Relaxed structures from a DFT study of interstitial O in amorphous In-Ga oxide (In:Ga = 2:1)

They can include metastable forms and reference structures, such as a clean host or a free molecule. Learned potentials proposed many of the starting structures, and made any amorphous part.

A periodic cell (Ga24In48O109), relaxed in r2SCAN:
181
Lattice="13.109 0 0 0 13.109 0 0 0 13.109" pbc="T T T"
O 6.348 0.957 0.118
In 10.465 1.128 0.102
In 3.725 10.259 0.097
O 1.622 9.847 0.204
In 0.301 11.424 0.423
O 8.903 12.68 0.47
In 4.331 0.918 0.609
O 1.006 5.022 0.61
O 8.782 2.191 0.785
O 4.252 3.066 0.813
O 7.128 4.301 0.83
Ga 10.575 9.225 0.912
O 3.51 12.161 0.865
O 1.062 2.133 1.015
O 10.847 4.648 1.043
O 11.378 7.531 1.007
In 7.089 9.872 1.078
In 0.514 7.202 1.439
In 12.741 3.792 1.539
In 4.563 7.276 1.525
O 4.9 9.373 1.513
In 2.721 4.506 1.718
O 11.936 10.321 1.65
In 9.051 3.984 1.792
O 9.2 10.152 1.807
In 7.49 0.508 1.863
Ga 5.742 3.783 1.982
O 2.576 6.808 2.015
O 6.422 11.729 1.986
In 10.351 11.947 2.049
O 11.312 0.689 2.159
O 8.869 6.107 2.178
O 0.965 12.327 2.191
O 4.582 5.184 2.417
Ga 2.763 12.388 2.546
Ga 10.765 6.505 2.56
O 6.458 7.451 2.571
In 0.27 1.148 2.666
O 12.595 5.814 2.669
O 3.653 0.898 2.776
O 6.299 2.213 2.935
O 0.755 8.556 3.014
O 6.965 8.775 3.001
O 1.552 3.666 3.191
O 12.083 2.91 3.345
O 10.397 8.284 3.348
O 8.882 0.113 3.412
O 9.225 3.226 3.64
Ga 7.64 6.402 3.551
In 5.538 10.76 3.617
O 6.625 4.838 3.722
In 12.494 9.901 3.704
O 3.386 11.114 3.711
Ga 9.319 9.806 3.765
In 10.43 1.608 3.963
In 2.222 7.45 3.992
O 10.742 11.058 4.05
O 7.714 10.635 4.293
O 10.66 5.773 4.353
O 1.089 1.023 4.533
In 4.851 1.308 4.46
In 12.535 4.696 4.501
Ga 4.824 5.295 4.471
O 4.179 7.037 4.585
Ga 2.132 2.7 4.708
In 7.506 3.164 4.668
O 3.864 3.738 4.728
O 0.577 11.33 4.849
O 5.796 12.592 4.948
O 7.746 7.062 5.23
Ga 2.307 10.793 5.193
O 1.065 6.268 5.278
In 7.978 12.487 5.293
In 10.403 7.512 5.395
O 2.384 8.959 5.531
O 5.26 9.746 5.521
O 11.543 0.911 5.598
O 12.124 8.824 5.62
O 9.387 9.31 5.695
Ga 0.069 12.942 5.748
O 0.89 3.599 5.827
O 8.799 1.435 5.857
O 3.316 1.698 5.926
O 6.087 2.314 5.91
In 7.322 9.248 5.98
O 11.393 3.886 6.178
O 5.364 5.355 6.313
O 8.026 4.388 6.355
In 4.349 8.077 6.467
In 0.746 8.097 6.646
In 11.006 10.47 6.57
Ga 7.04 6.001 6.743
O 2.964 11.678 6.661
Ga 1.254 5.111 6.844
O 9.543 11.972 6.775
In 4.359 3.433 6.945
In 5.09 11.583 6.924
Ga 10.162 0.574 6.997
O 7.124 11.209 6.997
In 12.576 2.504 7.094
In 9.906 4.732 7.216
O 9.634 6.843 7.19
O 12.281 11.988 7.165
O 0.797 0.864 7.255
O 6.415 7.867 7.345
In 7.544 2.374 7.505
O 2.906 4.929 7.605
O 0.105 6.38 7.607
In 2.854 0.536 7.669
O 0.714 9.763 7.826
O 2.981 7.735 7.993
O 4.91 0.294 8.05
O 11.212 1.368 8.328
O 8.55 0.67 8.381
O 10.735 9.351 8.354
O 5.862 3.163 8.519
O 0.397 3.867 8.508
O 4.527 10.168 8.462
O 8.943 3.453 8.695
O 7.13 5.82 8.719
O 3.149 2.359 8.784
Ga 10.284 7.58 8.78
In 2.507 10.232 8.755
In 8.091 11.725 8.773
Ga 3.033 6.176 8.969
In 12.948 12.968 8.952
O 10.666 5.517 9.078
Ga 6.998 7.781 9.171
O 2.072 12.328 9.316
O 7.474 9.715 9.434
Ga 1.571 2.86 9.524
In 12.725 5.647 9.474
In 12.537 9.57 9.47
Ga 6.022 4.576 9.769
In 5.409 1.174 9.908
In 9.611 1.83 9.875
O 8.792 7.547 9.953
O 11.846 7.638 9.988
O 0.46 1.497 10.098
O 4.463 5.616 10.061
O 6.382 12.301 10.091
In 8.934 5.193 10.18
O 1.612 6.082 10.167
O 12.148 11.476 10.159
In 5.548 10.288 10.333
O 1.333 9.465 10.363
O 5.698 8.066 10.469
O 9.142 11.455 10.739
O 7.672 1.394 10.861
O 5.519 3.047 11.039
Ga 2.693 12.562 11.09
O 10.684 0.684 11.163
O 1.754 3.469 11.329
O 7.184 4.951 11.258
In 8.605 9.382 11.277
O 3.764 11.031 11.259
Ga 10.837 11.95 11.322
O 9.569 3.411 11.374
O 3.8 0.935 11.506
O 12.365 5.209 11.537
Ga 4.621 6.893 11.544
In 3.774 3.578 11.868
Ga 1.377 5.455 11.942
Ga 1.728 8.645 11.89
In 7.509 12.607 11.915
In 11.414 7.234 11.998
O 9.708 5.951 12.101
O 10.641 9.311 12.135
In 0.554 1.684 12.163
O 3.499 8.246 12.199
O 6.816 10.579 12.202
O 1.215 12.776 12.167
In 7.398 2.889 12.272
Ga 10.918 4.264 12.3
O 0.573 7.322 12.443
O 3.265 5.502 12.479
O 11.892 2.662 12.837
In 7.745 6.336 13.048
O 5.692 6.662 13.023
O 11.51 12.206 13.032
O 8.196 8.358 13.096

A periodic cell (Ga24In48O109), relaxed in HSE06:
181
Lattice="13.109 0 0 0 13.109 0 0 0 13.109" pbc="T T T"
O 6.391 0.886 0.131
In 10.462 1.131 0.108
O 1.601 9.833 0.147
In 3.682 10.192 0.074
In 0.332 11.435 0.411
O 8.953 12.684 0.505
In 4.401 0.795 0.644
O 0.858 5.037 0.633
O 8.772 2.192 0.759
O 4.298 2.911 0.799
O 7.104 4.276 0.833
Ga 10.587 9.22 0.945
O 3.508 12.09 0.867
O 0.984 2.126 0.957
O 10.8 4.594 1.01
O 11.345 7.512 1.033
In 7.057 9.867 1.077
In 0.461 7.126 1.439
O 4.901 9.293 1.406
In 12.667 3.754 1.526
In 2.691 4.497 1.607
In 4.565 7.219 1.613
O 11.94 10.347 1.645
In 9.018 3.968 1.789
O 9.2 10.16 1.804
In 7.515 0.474 1.879
Ga 5.692 3.692 1.925
O 2.546 6.768 1.984
O 6.412 11.708 2.031
In 10.386 11.945 2.043
O 11.337 0.691 2.157
O 8.854 6.075 2.198
O 0.999 12.332 2.174
O 4.559 5.076 2.423
In 0.321 1.16 2.644
Ga 10.723 6.517 2.6
O 6.479 7.483 2.598
Ga 2.792 12.321 2.557
O 12.524 5.78 2.703
O 3.729 0.796 2.794
O 6.301 2.208 2.962
O 0.7 8.515 2.981
O 6.919 8.801 2.993
O 1.668 3.54 3.116
O 8.893 0.12 3.429
O 12.094 2.921 3.356
O 10.33 8.287 3.354
O 9.207 3.2 3.629
Ga 7.645 6.413 3.575
In 12.514 9.918 3.697
In 5.566 10.746 3.684
O 3.416 11.045 3.713
O 6.604 4.888 3.793
Ga 9.317 9.839 3.76
In 10.447 1.607 3.937
In 2.168 7.431 3.956
O 10.759 11.066 4.026
O 7.726 10.662 4.32
O 10.619 5.802 4.4
O 4.16 7.091 4.371
O 1.054 1.033 4.528
In 4.883 1.247 4.481
In 12.459 4.704 4.53
Ga 4.811 5.343 4.457
Ga 2.132 2.722 4.715
In 7.496 3.199 4.668
O 0.621 11.319 4.824
O 3.763 3.927 4.959
O 5.819 12.571 4.996
O 7.84 7.127 5.22
Ga 2.338 10.742 5.205
O 1.026 6.271 5.271
In 7.992 12.508 5.315
In 10.318 7.545 5.402
O 2.358 8.906 5.512
O 11.516 0.917 5.593
O 12.088 8.84 5.586
O 5.279 9.69 5.573
O 9.4 9.376 5.712
Ga 0.072 12.946 5.711
O 0.868 3.624 5.813
O 8.743 1.456 5.871
O 3.321 1.678 5.861
O 6.049 2.381 5.893
In 7.352 9.318 6.026
O 11.369 3.891 6.205
O 5.331 5.769 6.291
O 7.986 4.446 6.36
In 4.443 7.876 6.388
In 0.687 8.116 6.582
In 11.01 10.493 6.574
O 3.016 11.674 6.631
Ga 1.271 5.129 6.835
Ga 7.094 6.101 6.76
O 9.561 12.01 6.814
Ga 10.123 0.634 6.987
In 4.262 3.429 6.991
O 7.142 11.258 7.021
In 5.109 11.573 6.978
In 12.568 2.5 7.081
O 12.331 11.967 7.12
O 0.804 0.866 7.226
In 9.882 4.744 7.224
O 9.637 6.849 7.213
O 6.558 7.945 7.389
In 7.486 2.426 7.505
In 2.864 0.512 7.638
O 2.902 4.994 7.652
O 0.201 6.426 7.655
O 0.764 9.73 7.821
O 3.147 7.794 8.038
O 4.918 0.332 8.077
O 11.188 1.39 8.305
O 10.806 9.329 8.321
O 8.502 0.719 8.384
O 5.812 3.307 8.454
O 0.362 3.875 8.489
O 4.569 10.273 8.558
O 3.072 2.371 8.684
O 8.91 3.476 8.677
In 2.564 10.125 8.748
O 7.138 5.868 8.758
Ga 10.313 7.585 8.793
In 8.128 11.763 8.787
In 13.005 12.916 8.896
Ga 3.023 6.242 9.016
O 10.666 5.527 9.079
Ga 7.083 7.851 9.187
O 2.101 12.292 9.29
Ga 1.513 2.833 9.482
In 12.73 5.66 9.476
In 12.576 9.556 9.451
O 7.543 9.779 9.463
Ga 5.985 4.637 9.782
In 5.466 1.134 9.946
In 9.599 1.858 9.851
O 8.837 7.588 9.969
O 11.856 7.645 10.01
O 0.429 1.448 10.05
O 4.465 5.723 10.133
O 12.156 11.469 10.112
O 6.44 12.325 10.114
In 8.917 5.226 10.171
O 1.615 6.058 10.223
O 1.353 9.429 10.346
In 5.612 10.353 10.373
O 5.831 8.158 10.526
O 9.185 11.479 10.751
O 7.661 1.412 10.872
O 5.506 3.052 10.982
Ga 2.713 12.541 11.062
O 10.633 0.71 11.162
O 1.711 3.385 11.286
O 9.537 3.435 11.334
O 7.174 4.963 11.267
In 8.623 9.408 11.315
O 3.81 11.042 11.292
Ga 10.882 11.995 11.289
O 3.829 0.927 11.494
O 12.341 5.185 11.51
Ga 4.746 7.013 11.515
In 3.733 3.363 11.879
Ga 1.682 8.577 11.872
In 7.588 12.625 11.927
Ga 1.344 5.341 11.96
In 11.395 7.223 12.012
In 0.495 1.644 12.116
O 9.686 5.955 12.098
O 3.454 8.172 12.127
O 1.247 12.776 12.144
In 7.408 2.918 12.25
O 10.618 9.276 12.176
O 6.887 10.626 12.22
Ga 10.891 4.254 12.272
O 0.514 7.305 12.456
O 3.154 5.193 12.643
O 11.858 2.647 12.786
In 7.71 6.33 13.041
O 11.573 12.24 12.989
O 5.636 6.608 13.054
O 8.116 8.344 13.083

A periodic cell (Ga24In48O109, charge -1, net moment 1 μB), relaxed in r2SCAN:
181
Lattice="13.109 0 0 0 13.109 0 0 0 13.109" pbc="T T T"
In 7.655 6.353 0.017
O 6.346 0.968 0.14
In 10.464 1.128 0.11
In 3.828 10.28 0.162
O 1.692 9.904 0.26
In 0.323 11.45 0.449
O 8.903 12.704 0.481
In 4.314 0.981 0.557
O 1.009 5.01 0.616
O 8.797 2.221 0.801
O 4.221 3.115 0.77
O 7.14 4.304 0.831
Ga 10.676 9.268 0.874
O 3.582 12.19 0.893
O 10.845 4.614 0.999
O 11.404 7.544 1.006
O 1.082 2.176 1.053
In 7.121 9.734 1.153
In 4.557 7.186 1.367
In 12.704 3.795 1.522
In 0.519 7.185 1.454
O 4.968 9.311 1.597
O 9.27 10.154 1.728
O 11.999 10.344 1.662
In 9.058 4.028 1.822
In 2.666 4.409 1.764
In 7.492 0.526 1.87
O 6.589 7.049 1.903
Ga 5.758 3.861 2.007
O 2.58 6.82 1.993
O 6.478 11.687 1.976
In 10.337 11.953 2.094
O 11.303 0.689 2.179
O 0.991 12.397 2.183
O 8.988 6.101 2.316
O 4.492 5.154 2.419
Ga 2.779 12.457 2.543
Ga 10.802 6.547 2.641
In 0.248 1.178 2.696
O 12.58 5.787 2.663
O 3.65 0.973 2.766
O 6.298 2.268 2.93
O 0.748 8.535 3.039
O 7.525 8.695 3.098
O 12.05 2.906 3.337
O 1.491 3.669 3.268
O 8.867 0.124 3.424
Ga 7.544 6.691 3.43
O 10.57 8.317 3.39
In 5.537 10.877 3.637
O 9.209 3.233 3.663
O 6.591 4.939 3.694
Ga 9.226 9.702 3.687
In 12.432 9.84 3.72
O 3.382 11.176 3.709
In 10.4 1.617 3.999
In 2.289 7.488 3.962
O 10.67 11.01 4.044
O 7.678 10.686 4.323
In 4.855 1.384 4.445
In 12.559 4.656 4.504
Ga 4.822 5.293 4.48
O 10.765 5.799 4.469
O 1.089 1.019 4.556
In 7.467 3.295 4.648
O 4.229 7.054 4.6
O 3.872 3.706 4.705
Ga 2.127 2.679 4.75
O 0.547 11.324 4.835
O 5.787 12.656 4.955
O 7.599 7.065 5.233
Ga 2.288 10.824 5.175
O 1.143 6.29 5.263
In 7.978 12.51 5.319
In 10.467 7.538 5.452
O 2.402 8.991 5.518
O 5.25 9.781 5.49
O 11.539 0.872 5.6
O 12.152 8.844 5.684
O 9.361 9.283 5.662
Ga 0.057 12.923 5.761
O 8.831 1.414 5.876
O 6.113 2.338 5.899
O 0.877 3.591 5.857
O 3.322 1.699 5.954
In 7.3 9.229 5.956
O 11.356 3.797 6.165
O 5.341 5.295 6.331
O 8.018 4.403 6.37
In 4.336 8.135 6.474
In 10.973 10.47 6.56
O 2.949 11.7 6.648
Ga 7 6.007 6.73
In 0.794 8.092 6.655
Ga 1.263 5.134 6.801
O 9.526 11.956 6.82
In 5.074 11.597 6.924
Ga 10.173 0.553 7.012
In 4.364 3.41 6.97
O 7.101 11.209 7.005
In 12.571 2.495 7.138
In 9.912 4.743 7.183
O 9.587 6.851 7.189
O 12.274 11.965 7.181
O 0.786 0.849 7.27
O 6.358 7.89 7.355
In 7.57 2.381 7.481
O 2.883 4.895 7.588
O 0.061 6.356 7.551
In 2.842 0.531 7.691
O 0.72 9.741 7.86
O 2.934 7.707 7.956
O 4.896 0.285 8.074
O 8.529 0.663 8.393
O 11.214 1.331 8.355
O 10.721 9.346 8.353
O 4.502 10.162 8.449
O 5.881 3.123 8.53
O 0.369 3.846 8.546
O 8.967 3.445 8.677
O 7.102 5.828 8.706
O 3.142 2.363 8.782
Ga 10.257 7.58 8.779
In 2.492 10.23 8.796
In 8.074 11.721 8.782
Ga 3.002 6.146 8.934
In 12.935 12.959 8.972
O 10.654 5.523 9.056
Ga 6.974 7.779 9.159
O 2.063 12.312 9.334
In 12.707 5.648 9.444
O 7.456 9.71 9.443
Ga 1.572 2.86 9.544
In 12.524 9.555 9.489
Ga 6.035 4.551 9.757
In 5.419 1.169 9.927
In 9.588 1.812 9.881
O 8.767 7.544 9.945
O 4.435 5.568 10.007
O 11.826 7.625 9.988
O 0.482 1.478 10.118
O 1.579 6.079 10.123
O 6.378 12.283 10.11
In 8.939 5.19 10.182
O 12.139 11.463 10.174
In 5.533 10.29 10.34
O 5.607 8.082 10.384
O 1.323 9.46 10.405
O 9.127 11.442 10.761
O 7.648 1.375 10.883
O 5.484 3.038 11.055
Ga 2.702 12.534 11.103
O 10.658 0.663 11.169
O 7.201 4.877 11.221
O 1.773 3.474 11.34
In 8.602 9.383 11.268
O 3.75 10.994 11.283
Ga 10.828 11.935 11.344
O 9.588 3.39 11.352
Ga 4.535 6.921 11.433
O 3.825 0.875 11.487
O 12.371 5.216 11.531
In 3.796 3.75 11.852
Ga 1.312 5.495 11.93
In 11.385 7.22 12.005
Ga 1.752 8.7 11.961
In 7.482 12.573 11.958
O 9.689 5.937 12.102
O 10.678 9.322 12.102
In 0.604 1.703 12.185
O 1.245 12.793 12.199
In 7.4 2.888 12.282
Ga 10.916 4.247 12.28
O 3.533 8.293 12.258
O 6.76 10.554 12.257
O 3.172 5.632 12.388
O 0.582 7.352 12.451
O 11.915 2.639 12.815
O 5.597 6.46 12.813
O 8.191 8.343 13.02
O 11.517 12.202 13.044

A periodic cell (Ga24In48O109, charge -1, net moment 1 μB), relaxed in HSE06:
181
Lattice="13.109 0 0 0 13.109 0 0 0 13.109" pbc="T T T"
In 10.464 1.111 0.113
In 3.797 10.258 0.139
O 6.363 0.95 0.157
O 1.678 9.913 0.244
In 0.329 11.464 0.448
O 8.914 12.697 0.497
In 4.34 0.962 0.553
O 1.008 4.997 0.631
O 8.803 2.223 0.772
O 4.209 3.091 0.77
O 7.143 4.299 0.83
Ga 10.696 9.26 0.891
O 3.613 12.174 0.877
O 1.025 2.155 1.044
O 10.843 4.577 0.971
O 11.405 7.532 1.029
In 7.103 9.733 1.145
In 4.577 7.168 1.378
In 12.695 3.772 1.502
In 0.511 7.134 1.479
O 4.964 9.272 1.512
O 9.277 10.13 1.74
O 11.997 10.368 1.666
In 9.065 4.018 1.807
In 2.667 4.411 1.772
In 7.497 0.506 1.873
O 6.615 7.035 1.908
Ga 5.758 3.849 2.005
O 2.591 6.826 1.999
O 6.486 11.664 2.01
In 10.326 11.934 2.101
O 11.305 0.654 2.176
O 1.026 12.403 2.168
O 4.493 5.136 2.412
O 9.008 6.062 2.376
Ga 2.815 12.44 2.521
In 0.249 1.16 2.691
O 12.553 5.744 2.68
Ga 10.8 6.552 2.68
O 3.694 0.942 2.765
O 6.294 2.27 2.937
O 0.729 8.523 3.024
O 7.495 8.685 3.074
O 1.498 3.629 3.241
O 12.025 2.88 3.307
O 8.861 0.109 3.422
Ga 7.549 6.673 3.445
O 10.569 8.312 3.416
O 9.19 3.192 3.636
O 6.575 4.94 3.707
Ga 9.236 9.697 3.699
In 12.456 9.864 3.72
In 5.569 10.91 3.691
O 3.415 11.172 3.7
In 2.316 7.553 3.943
In 10.388 1.587 3.98
O 10.68 10.999 4.041
O 7.697 10.672 4.348
In 4.862 1.374 4.454
In 12.476 4.582 4.501
Ga 4.815 5.312 4.489
O 10.789 5.821 4.522
O 1.059 1.052 4.558
In 7.468 3.306 4.642
O 4.243 7.08 4.581
O 3.825 3.767 4.748
Ga 2.11 2.702 4.756
O 0.576 11.351 4.816
O 5.814 12.673 4.979
O 7.571 7.08 5.239
Ga 2.316 10.859 5.175
O 1.209 6.387 5.269
In 7.987 12.499 5.334
In 10.526 7.571 5.482
O 2.424 9.03 5.508
O 5.269 9.794 5.518
O 11.511 0.853 5.581
O 12.183 8.884 5.685
O 9.372 9.281 5.675
Ga 0.048 12.942 5.75
O 0.84 3.648 5.839
O 8.801 1.4 5.878
O 3.322 1.718 5.936
O 6.102 2.37 5.885
In 7.314 9.233 5.978
O 11.312 3.748 6.176
O 5.326 5.329 6.34
O 8.014 4.415 6.359
In 4.35 8.131 6.458
In 10.973 10.486 6.566
O 2.992 11.756 6.618
Ga 1.302 5.203 6.726
Ga 6.991 6.016 6.732
In 0.827 8.121 6.652
O 9.533 11.966 6.837
Ga 10.16 0.572 7
In 4.355 3.434 6.959
O 7.106 11.218 7.024
In 5.082 11.601 6.971
In 12.569 2.518 7.174
In 9.901 4.749 7.183
O 9.628 6.849 7.182
O 12.302 11.957 7.161
O 0.779 0.871 7.259
O 6.362 7.91 7.366
In 7.552 2.394 7.473
O 0.097 6.369 7.548
O 2.857 4.879 7.598
In 2.846 0.549 7.68
O 2.962 7.691 7.933
O 0.762 9.732 7.89
O 4.892 0.296 8.098
O 11.203 1.325 8.343
O 10.761 9.323 8.328
O 8.504 0.677 8.394
O 5.868 3.146 8.514
O 4.489 10.192 8.489
O 0.319 3.822 8.597
O 8.953 3.45 8.659
O 7.103 5.841 8.705
O 3.107 2.362 8.767
Ga 10.265 7.574 8.785
In 8.066 11.737 8.798
Ga 2.989 6.142 8.929
In 2.499 10.232 8.866
In 12.947 12.949 8.944
O 10.651 5.523 9.056
Ga 6.975 7.792 9.167
O 2.071 12.316 9.33
In 12.71 5.653 9.431
In 12.528 9.546 9.48
O 7.463 9.723 9.459
Ga 1.55 2.845 9.552
Ga 6.022 4.563 9.749
In 5.431 1.166 9.941
In 9.569 1.822 9.864
O 8.771 7.555 9.935
O 4.437 5.602 9.995
O 11.823 7.624 10.004
O 0.477 1.445 10.12
O 1.572 6.068 10.127
O 12.123 11.464 10.131
O 6.391 12.287 10.121
In 8.937 5.2 10.179
O 5.629 8.096 10.407
O 1.295 9.46 10.43
In 5.552 10.298 10.358
O 9.138 11.434 10.758
O 7.628 1.382 10.889
O 5.47 3.048 11.045
Ga 2.715 12.541 11.099
O 10.595 0.669 11.171
O 7.2 4.871 11.208
O 1.772 3.442 11.347
O 9.582 3.404 11.317
In 8.601 9.386 11.278
O 3.753 10.991 11.274
Ga 10.836 11.956 11.313
Ga 4.532 6.928 11.428
O 3.855 0.861 11.489
O 12.363 5.214 11.525
In 3.786 3.726 11.865
Ga 1.307 5.482 11.934
In 11.37 7.2 12.02
Ga 1.718 8.678 11.973
In 7.506 12.58 11.957
O 9.669 5.937 12.105
O 10.657 9.278 12.128
In 0.589 1.685 12.177
O 3.499 8.283 12.208
O 1.269 12.798 12.206
In 7.408 2.897 12.271
Ga 10.918 4.224 12.258
O 6.789 10.583 12.261
O 3.161 5.598 12.382
O 0.57 7.33 12.483
O 11.901 2.614 12.785
O 5.574 6.448 12.814
O 8.129 8.338 12.995
O 11.542 12.206 13.003
In 7.626 6.352 13.101

A periodic cell (Ga24In48O109, charge -1, net moment 1 μB), relaxed in r2SCAN:
181
Lattice="13.109 0 0 0 13.109 0 0 0 13.109" pbc="T T T"
O 9.194 2.762 0.023
In 10.502 1.135 0.13
O 6.391 0.889 0.234
In 4.3 1.018 0.184
O 4.997 8.876 0.349
O 1.837 9.912 0.302
In 0.379 11.433 0.481
O 8.853 12.857 0.589
O 4.172 3.044 0.71
In 3.84 10.576 0.659
O 0.727 5.187 0.778
Ga 10.631 9.383 0.778
O 7.021 4.151 0.851
O 11.336 7.656 0.91
In 7.074 9.474 0.967
O 10.846 4.776 1.062
O 1.012 2.151 1.181
O 3.705 12.554 1.324
In 12.635 3.746 1.548
In 0.449 7.262 1.525
In 4.669 7.182 1.635
O 11.968 10.37 1.641
In 8.998 3.942 1.682
In 2.581 4.619 1.685
O 9.184 10.068 1.751
O 6.153 11.207 1.798
Ga 5.567 3.689 1.918
O 2.572 6.856 1.992
In 7.082 0.028 2.077
O 8.782 6.005 2.135
In 10.218 12.021 2.146
O 11.163 0.795 2.235
Ga 10.61 6.517 2.211
O 6.573 7.815 2.33
O 0.955 12.392 2.275
O 4.473 5.084 2.459
O 4.038 9.376 2.524
In 0.072 1.144 2.761
Ga 2.666 12.816 2.839
O 12.3 6.106 2.874
O 6.126 2.245 2.981
O 0.793 8.683 2.989
O 3.188 1.422 3.309
O 1.489 3.882 3.309
O 8.726 13.007 3.347
O 12.051 3.053 3.416
Ga 7.488 6.631 3.372
O 10.056 7.969 3.389
O 9.068 3.084 3.476
O 6.564 5.015 3.698
Ga 9.296 9.675 3.716
In 12.572 10.033 3.698
In 5.38 10.666 3.717
In 2.458 7.779 3.855
O 10.683 10.941 3.98
O 3.391 11.561 3.994
O 7.588 10.36 4.158
In 10.482 1.866 4.288
O 6.051 12.722 4.261
In 12.896 4.832 4.436
In 7.367 3.276 4.542
Ga 4.83 5.318 4.529
O 4.329 7.103 4.454
O 0.856 1.122 4.647
In 4.849 1.285 4.579
Ga 2.184 2.622 4.646
O 0.614 11.362 4.885
O 3.754 3.91 5.015
O 7.692 7.214 5.079
O 1.363 6.377 5.191
In 8.004 12.4 5.224
Ga 2.326 10.843 5.327
O 11.361 0.394 5.446
In 10.332 7.458 5.415
O 11.261 5.648 5.494
O 12.086 8.838 5.493
O 2.393 9.016 5.544
O 9.402 9.331 5.684
O 5.203 9.716 5.675
O 8.749 1.313 5.785
Ga 0.001 12.902 5.814
O 6.06 2.399 5.913
O 0.926 3.678 5.93
O 3.308 1.673 6.026
In 7.336 9.262 6.005
O 10.991 2.984 6.143
O 8.057 4.427 6.188
O 5.447 5.652 6.354
In 4.517 7.758 6.486
In 0.675 8.062 6.475
In 11.015 10.456 6.549
Ga 1.567 5.234 6.735
Ga 7.269 6.111 6.715
In 10.043 4.652 6.921
O 7.058 11.329 6.874
O 2.984 11.584 6.855
O 9.519 11.892 6.898
Ga 10.142 0.545 6.974
In 4.285 3.399 7.076
O 9.222 6.829 7.145
In 12.666 2.523 7.199
O 12.406 11.811 7.228
O 0.791 0.815 7.295
In 5.041 11.375 7.25
In 7.581 2.406 7.4
O 6.527 7.929 7.402
O 0.406 6.356 7.632
In 2.854 0.474 7.754
O 3.043 5.021 7.776
O 0.762 9.512 7.902
O 4.95 0.258 8.017
O 3.204 7.782 8.103
O 10.814 9.215 8.238
O 11.277 1.18 8.328
O 8.543 0.71 8.35
O 5.892 3.135 8.541
O 8.981 3.468 8.495
Ga 10.272 7.503 8.637
O 0.322 3.731 8.698
O 10.773 5.623 8.718
In 8.126 11.743 8.721
O 3.117 2.343 8.785
O 7.149 5.818 8.758
O 4.552 10.178 8.848
In 2.529 9.927 8.863
In 12.979 12.899 8.98
Ga 3.049 6.304 9.194
Ga 7.14 7.805 9.169
In 12.756 5.597 9.435
O 7.558 9.758 9.357
O 2.11 12.188 9.352
In 12.528 9.521 9.492
Ga 1.575 2.784 9.66
In 9.704 1.849 9.775
Ga 6.087 4.565 9.764
In 5.498 1.154 9.854
O 8.9 7.528 9.927
In 9.075 5.127 9.965
O 11.868 7.587 9.97
O 12.12 11.437 10.145
O 6.455 12.285 10.117
O 0.535 1.345 10.22
O 4.524 5.58 10.249
O 1.597 5.893 10.24
O 1.236 9.729 10.544
In 5.631 10.304 10.623
O 10.327 3.59 10.682
O 6.077 8.097 10.661
O 9.202 11.482 10.699
O 7.678 1.432 10.825
O 5.435 3.016 11.085
O 3.298 7.998 11.12
Ga 2.73 12.372 11.084
O 10.575 0.673 11.204
O 7.371 4.743 11.18
In 8.68 9.392 11.189
O 3.881 0.749 11.281
Ga 10.879 11.968 11.329
O 1.837 3.335 11.444
Ga 4.792 7.105 11.545
O 12.405 5.301 11.585
O 3.913 11.048 11.684
In 3.806 3.96 11.808
In 11.379 7.227 11.941
Ga 1.865 8.768 11.936
In 7.68 12.634 11.893
O 9.722 5.84 12.025
O 10.694 9.398 12.034
Ga 1.202 5.636 12.072
O 7.091 10.577 12.217
In 0.662 1.67 12.277
In 7.238 2.81 12.29
Ga 10.91 4.21 12.268
O 1.445 12.788 12.364
O 0.615 7.491 12.517
O 2.983 5.525 12.778
In 7.705 6.201 12.834
O 11.955 2.677 12.877
O 8.286 8.179 12.925
O 5.6 6.3 12.974
O 11.581 12.251 13.039
